Relaxed point defects in NbSi (Cmcm)

Each is one defect in a periodic cell, named by the atoms that it adds and removes. Nearby atoms may have rearranged, and its site needn't be the most stable one. Unless it was free, the lattice is the bulk crystal's, which may come from another functional.

Ga in place of one Nb atom (GaNb23Si24), relaxed in r2SCAN:
48
Lattice="0 9.4079 0 5.2664 -4.7039 -7.4319 -5.2664 4.7039 -7.4319" pbc="T T T"
Ga 0.008 1.792 -13.931
Si 0.008 4.181 -13.933
Si 1.66 0.787 -12.094
Nb -1.703 3.379 -12.134
Nb 1.716 3.381 -12.129
Nb 0.005 8.101 -12.102
Si -1.65 10.194 -12.097
Si 0.005 5.521 -12.022
Si 1.793 -0.764 -10.228
Si 0.002 3.925 -10.229
Nb -1.761 6.016 -10.16
Nb 1.771 6.015 -10.158
Si -1.78 8.646 -10.229
Nb 0.006 1.315 -10.066
Nb -1.753 3.323 -8.351
Nb 1.762 3.322 -8.358
Si 0.004 5.402 -8.356
Nb 0.005 8.027 -8.409
Nb 3.563 -1.325 -8.299
Si 1.797 0.701 -8.343
Si -3.607 5.49 -8.34
Si 3.617 5.49 -8.337
Nb -3.55 8.085 -8.305
Si -1.786 10.111 -8.344
Si 1.738 -0.799 -6.501
Nb 0.006 1.286 -6.501
Nb 3.483 1.391 -6.501
Si 0.007 3.902 -6.501
Si -3.509 3.987 -6.501
Si 3.515 3.983 -6.501
Nb -1.695 5.997 -6.501
Nb 1.704 5.995 -6.502
Si -1.729 8.611 -6.501
Nb -3.473 10.801 -6.502
Si 1.797 0.701 -4.659
Nb -1.753 3.323 -4.651
Si -1.786 10.111 -4.658
Nb 1.761 3.322 -4.644
Si 0.005 5.402 -4.646
Nb 0.005 8.027 -4.593
Nb 0.006 1.315 -2.936
Si 1.793 -0.764 -2.774
Si 0.002 3.925 -2.773
Nb -1.761 6.016 -2.842
Nb 1.771 6.015 -2.844
Si -1.78 8.646 -2.773
Si 0.005 5.521 -0.98
Nb 0.005 8.101 -0.9

Ga in place of one Si atom (GaNb24Si23), relaxed in r2SCAN:
48
Lattice="0 9.4079 0 5.2664 -4.7039 -7.4319 -5.2664 4.7039 -7.4319" pbc="T T T"
Nb 0 1.261 -13.935
Ga 0 3.875 -13.935
Si 1.763 0.749 -12.079
Si 0 5.448 -12.098
Nb 0 8.069 -12.075
Si -1.763 10.157 -12.079
Nb -1.79 3.363 -12.004
Nb 1.79 3.363 -12.004
Si 1.731 -0.735 -10.225
Nb 0 1.346 -10.22
Si 0 3.975 -10.227
Nb -1.756 6.047 -10.231
Nb 1.756 6.047 -10.231
Si -1.731 8.673 -10.225
Nb 3.477 -1.341 -8.434
Si 1.749 0.748 -8.358
Nb -1.752 3.372 -8.39
Nb 1.752 3.372 -8.39
Si -3.503 5.453 -8.359
Si 0 5.454 -8.362
Si 3.503 5.453 -8.359
Nb -3.477 8.067 -8.434
Nb 0 8.08 -8.356
Si -1.749 10.156 -8.358
Si 1.786 -0.757 -6.503
Nb 0 1.338 -6.503
Nb 3.484 1.358 -6.503
Si -3.489 3.952 -6.503
Si 0 3.956 -6.503
Si 3.489 3.952 -6.503
Nb -1.755 6.036 -6.503
Nb 1.755 6.036 -6.503
Si -1.786 8.651 -6.503
Nb -3.484 10.766 -6.503
Si 1.749 0.748 -4.648
Nb -1.752 3.372 -4.616
Nb 1.752 3.372 -4.616
Si 0 5.454 -4.644
Nb 0 8.08 -4.65
Si -1.749 10.156 -4.648
Si 1.731 -0.735 -2.781
Nb 0 1.346 -2.786
Si 0 3.975 -2.779
Nb -1.756 6.047 -2.774
Nb 1.756 6.047 -2.774
Si -1.731 8.673 -2.781
Si 0 5.448 -0.908
Nb 0 8.069 -0.931
